Relaxed structures: Fm-3m Ca(110) on Fm-3m Co2MnSi(110)

1 cell of Ca(110) on 1 of Co2MnSi(110), with [1-10] along [1-10]; the film is strained by +0.3% and +0.3% in the plane and +0.0% along its normal. The learned potential PET-MAD placed the film on the substrate, for up to three pairs of terminations. DFT then relaxed up to 6 Å on each side of the interface, with the rest of the substrate held and the rest of the film rigid, and the same atoms of each slab alone.

The interface (Ca6Co12Mn6Si6), relaxed in r2SCAN+rVV10:
30
Lattice="3.9407 0 0 0 5.573 0 0 0 34.56" pbc="T T F"
Si 1.97 0 6.771
Co 0 1.393 6.771
Mn 1.97 2.787 6.771
Co 0 4.18 6.771
Mn 0 0 8.741
Co 1.97 1.393 8.741
Si 0 2.787 8.741
Co 1.97 4.18 8.741
Si 1.97 0 10.711
Co 0 1.393 10.711
Mn 1.97 2.787 10.711
Co 0 4.18 10.711
Mn 3.94 0 12.672
Co 1.97 1.383 12.676
Si 3.94 2.786 12.685
Co 1.97 4.19 12.676
Co 3.94 1.36 14.647
Mn 1.969 2.784 14.614
Co 3.94 4.214 14.644
Si 1.969 5.572 14.728
Si 3.939 2.791 16.47
Mn 0 0.002 16.733
Co 1.969 1.537 16.69
Co 1.968 4.041 16.67
Ca 1.973 5.54 19.044
Ca 0.028 2.762 19.397
Ca 3.866 0.018 22.201
Ca 1.892 2.773 23.976
Ca 3.855 5.553 25.91
Ca 1.879 2.767 27.795

The strained slab of Fm-3m Ca(110) alone (Ca6), relaxed in r2SCAN+rVV10:
6
Lattice="3.9407 0 0 0 5.573 0 0 0 23.04" pbc="T T F"
Ca 3.757 5.564 6.729
Ca 1.798 2.78 8.598
Ca 3.783 5.572 10.519
Ca 1.817 2.786 12.492
Ca 3.78 5.566 14.426
Ca 1.805 2.78 16.311
